Relaxed point defects in In2SiBeO6 (C2)

Each is one defect in a periodic cell, named by the atoms that it adds and removes. Nearby atoms may have rearranged, and its site needn't be the most stable one. Unless it was free, the lattice is the bulk crystal's, which may come from another functional.

One O vacancy (Be12In24O71Si12), relaxed in r2SCAN:
119
Lattice="1.0943 9.0791 -5.0488 9.4586 -9.0791 0.042 1.0943 -18.1582 -5.0488" pbc="T T T"
O 10.36 -17.294 -9.554
O 5.641 -12.756 -9.568
O 5.315 -9.576 -9.255
O 10.044 -14.1 -9.227
O 7.954 -17.6 -8.435
O 3.254 -13.084 -8.438
O 7.672 -11.154 -8.181
O 2.928 -6.596 -8.203
O 7.605 -14.471 -8.1
O 2.889 -9.929 -8.109
Be 9.217 -14.444 -7.716
Be 4.511 -9.886 -7.738
In 1.66 -11.756 -7.577
In 6.393 -7.171 -7.561
In 11.086 -17.21 -7.543
In 6.359 -16.275 -7.544
In 6.368 -12.677 -7.545
In 11.046 -11.786 -7.53
Be 8.217 -18.969 -7.432
Be 3.527 -14.428 -7.371
Be 8.227 -9.905 -7.372
Be 3.496 -5.368 -7.376
O 9.842 -19.018 -7.025
O 5.135 -14.456 -6.976
O 9.86 -9.956 -6.991
O 5.096 -5.403 -7.012
O 9.778 -15.691 -6.907
O 5.069 -11.135 -6.913
O 9.773 -6.592 -6.871
O 4.794 -17.633 -6.674
O 9.496 -13.092 -6.651
O 4.8 -8.533 -6.685
O 9.536 -22.162 -6.648
O 7.425 -18.649 -5.863
O 2.661 -5.054 -5.88
O 7.455 -0.453 -5.876
O 2.732 4.038 -5.858
O 2.711 -14.086 -5.845
O 7.449 -9.591 -5.847
O 7.123 -21.838 -5.55
O 2.391 -17.307 -5.551
O 7.113 -16.069 -5.58
O 2.397 -11.516 -5.599
O 2.381 -8.205 -5.571
O 7.153 -7.023 -5.592
O 2.453 -2.484 -5.639
O 2.39 0.851 -5.576
O 7.109 -12.738 -5.524
O 7.203 -3.844 -5.515
Si 4 -8.281 -5.287
Si 3.997 0.737 -5.252
Si 8.731 -21.948 -5.233
Si 4.005 -17.409 -5.247
Si 8.718 -12.87 -5.217
Si 8.787 -3.835 -5.215
In 5.78 -1.792 -5.168
In 1.103 -15.361 -5.054
In 5.824 -19.904 -5.035
In 10.507 -19.016 -5.04
In 10.526 -15.369 -5.001
In 5.813 -14.444 -4.968
In 5.836 -10.83 -5.021
In 5.857 -5.419 -5.045
In 1.125 -0.891 -5.047
In 10.549 -0.872 -5.007
In 1.142 2.784 -5.029
In 5.817 3.68 -5.041
Si 7.627 -17.404 -4.821
Si 2.913 -12.837 -4.807
Si 7.675 -8.341 -4.815
Si 2.905 -3.829 -4.824
Si 7.649 0.761 -4.809
Si 2.934 5.293 -4.823
O 9.245 -17.298 -4.514
O 4.509 -16.079 -4.47
O 4.518 -12.712 -4.462
O 9.288 -8.242 -4.505
O 4.519 -6.985 -4.465
O 4.503 -3.78 -4.492
O 4.523 2.063 -4.485
O 9.234 -20.615 -4.446
O 9.256 -11.549 -4.446
O 9.263 -2.482 -4.447
O 8.924 -14.12 -4.186
O 4.18 -9.513 -4.204
O 4.21 -0.503 -4.221
O 9.044 -5.047 -4.138
O 6.868 -17.631 -3.38
O 2.131 -13.038 -3.369
O 6.881 -8.538 -3.389
O 2.099 -4.03 -3.408
O 6.554 -2.039 -3.213
O 6.527 -11.111 -3.108
O 1.77 -9.877 -3.088
O 1.835 -6.639 -3.141
O 1.806 -0.871 -3.064
O 1.888 2.46 -3.122
O 6.505 -14.458 -3.01
O 6.565 -5.391 -3.042
Be 3.251 -9.475 -2.899
Be 8.182 -5.357 -2.667
Be 3.426 -0.827 -2.689
Be 8.103 -14.418 -2.642
In 9.915 -17.198 -2.479
In 5.366 -7.167 -2.516
In 5.313 -3.579 -2.532
In 0.555 -2.684 -2.515
In 0.566 0.93 -2.523
In 5.061 -12.465 -2.354
Be 7.148 -9.875 -2.309
Be 2.423 -5.378 -2.345
O 8.773 -9.94 -1.95
O 4.047 -5.411 -1.98
O 8.723 -6.616 -1.857
O 3.982 -2.081 -1.884
O 3.691 -8.578 -1.652
O 8.483 -13.094 -1.598
O 1.327 -2.461 -0.553
O 6.049 -6.981 -0.535
